Relaxed structures from a DFT study of the aqueous cleavage of the B-N bond of B(OH)2-NHBH2 (a cluster model of boron nitride) by water (helped by H3PO4); 3 further explicit waters

They can include metastable forms and fragments. Learned potentials proposed many of the starting structures.

The reactants' complex (2 B, 16 H, 1 N, 10 O and 1 P atoms, singlet), relaxed in B3LYP-D4 in a continuum of water:
30
pbc="F F F"
B 0.057 1.391 3.728
N 0.905 1.16 2.634
B 0.75 1.644 1.278
O -0.322 2.418 0.901
O 1.662 1.362 0.296
O 3.509 -0.421 0.961
O 1.98 -2.292 -0.321
P 0.748 -1.772 -0.965
O 0.905 -0.348 -1.638
O 0.287 -2.687 -2.144
O -0.41 -1.65 0.093
O -1.758 1.972 -1.442
O -2.016 -2.069 -3.115
O -2.539 -0.532 -0.918
H 0.319 0.921 4.808
H -0.938 2.065 3.58
H -1.264 -1.217 -0.242
H -0.947 2.592 1.623
H 2.421 0.78 0.588
H 3.043 -1.164 0.503
H 4.358 -0.328 0.502
H -1.153 1.958 -2.2
H 1.144 0.375 -0.993
H -0.626 -2.471 -2.56
H -1.193 2.183 -0.666
H 1.734 0.589 2.8
H -2.372 -1.525 -2.37
H -2.607 -2.834 -3.188
H -2.309 0.42 -1.119
H -3.367 -0.52 -0.415

The products' complex (2 B, 16 H, 1 N, 10 O and 1 P atoms, singlet), relaxed in B3LYP-D4 in a continuum of water:
30
pbc="F F F"
B -3.152 1.487 0.4
N -2.17 2.407 0.053
B 0.764 -1.736 2.219
O 1.342 -2.32 1.129
O 0.901 -2.264 3.472
O -1.618 1.232 -2.868
O 0.673 1.161 0.136
P 1.269 0.42 -1.129
O 2.826 0.569 -1.099
O 0.808 -1.005 -1.168
O 0.875 1.294 -2.352
O -1.86 -1.278 -1.828
O 0.032 -0.572 2.06
O 3.929 -1.104 0.553
H -4.308 1.84 0.466
H -2.839 0.341 0.626
H -2.364 3.391 -0.114
H 1.103 -1.888 0.267
H 1.412 -3.088 3.488
H -0.137 1.304 -2.581
H -2.034 1.802 -2.196
H 0.414 0.548 0.884
H -1.178 2.172 0.018
H -0.919 -1.272 -1.533
H -2.373 -1.171 -1.011
H -1.821 0.31 -2.554
H -0.348 -0.221 2.881
H 3.171 -1.626 0.888
H 3.294 -0.057 -0.444
H 4.308 -0.676 1.337

An intermediate (2 B, 16 H, 1 N, 10 O and 1 P atoms, singlet), relaxed in B3LYP-D4 in a continuum of water:
30
pbc="F F F"
B -1.704 -0.36 -3.618
N -0.721 0.412 -3.012
B -0.222 0.363 -1.595
O -0.863 -0.642 -0.768
O 1.226 0.266 -1.459
O 2.936 -1.269 1.811
O -0.299 -0.334 3.069
P -1.098 0.892 2.431
O -0.126 1.714 1.576
O -1.811 1.613 3.518
O -2.165 0.238 1.436
O 0.422 -2.087 1.17
O -0.574 1.79 -0.943
O 2.177 0.966 0.807
H -2.294 -1.206 -2.976
H -1.982 -0.203 -4.785
H -0.254 1.105 -3.598
H -1.488 -1.173 -1.288
H 1.694 0.741 -2.161
H 1.3 1.26 1.256
H 2.088 -1.738 1.621
H -0.004 -1.019 2.403
H -0.42 1.819 0.075
H 1.864 0.674 -0.131
H 0.021 -2.967 1.228
H 0.009 -1.643 0.387
H -1.5 2.047 -1.098
H -1.754 -0.106 0.595
H 3.024 -1.27 2.777
H 2.518 0.118 1.275

An intermediate (2 B, 16 H, 1 N, 10 O and 1 P atoms, singlet), relaxed in B3LYP-D4 in a continuum of water:
30
pbc="F F F"
B -0.909 -2.126 0.908
N 0.452 -1.605 0.842
B 0.762 -0.526 2.166
O 0.873 -1.294 3.363
O 1.997 0.135 1.851
O -2.371 0.062 -3.619
O -1.098 1.507 -0.135
P -0.077 1.479 -1.333
O 0.904 2.69 -1.181
O 0.616 0.158 -1.447
O -0.904 1.9 -2.587
O -0.679 -1.873 -2.762
O -0.386 0.368 2.077
O 2.365 2.616 0.917
H -1.13 -3.077 1.609
H -1.771 -1.569 0.288
H 1.179 -2.317 0.952
H 0.024 -1.64 3.672
H 2.773 -0.328 2.196
H -1.519 1.18 -2.986
H -3.236 -0.006 -3.185
H -0.796 1.057 0.729
H 0.633 -1.033 -0.001
H -1.064 -2.47 -2.103
H -0.176 -1.202 -2.239
H -1.866 -0.747 -3.338
H -0.368 1.03 2.784
H 2.227 1.712 1.31
H 1.491 2.676 -0.336
H 2.054 3.243 1.589

An intermediate (2 B, 16 H, 1 N, 10 O and 1 P atoms, singlet), relaxed in B3LYP-D4 in a continuum of water:
30
pbc="F F F"
B -1.083 -3.156 -0.031
N 0.226 -2.504 -0.14
B 0.52 -1.373 1.086
O 0.635 -2.01 2.344
O 1.689 -0.64 0.726
O -0.603 2.944 0.385
O -1.063 0.749 -1.169
P -0.235 0.433 -2.407
O 0.952 1.484 -2.519
O 0.242 -0.98 -2.529
O -1.091 0.745 -3.726
O 1.968 1.949 -0.155
O -0.696 -0.488 1.003
O -0.776 1.473 2.647
H -2.009 -2.671 -0.62
H -1.192 -4.123 0.672
H 1.01 -3.159 -0.041
H -0.165 -2.468 2.637
H 2.499 -1.042 1.07
H -1.473 1.639 -3.754
H -1.033 3.771 0.12
H -0.852 -0.006 0.094
H 0.325 -1.971 -1.033
H 1.874 1.047 0.235
H 1.194 2.449 0.182
H -0.877 2.256 -0.272
H -0.707 0.243 1.726
H -0.727 2.166 1.94
H 1.404 1.679 -1.63
H 0.044 1.565 3.157
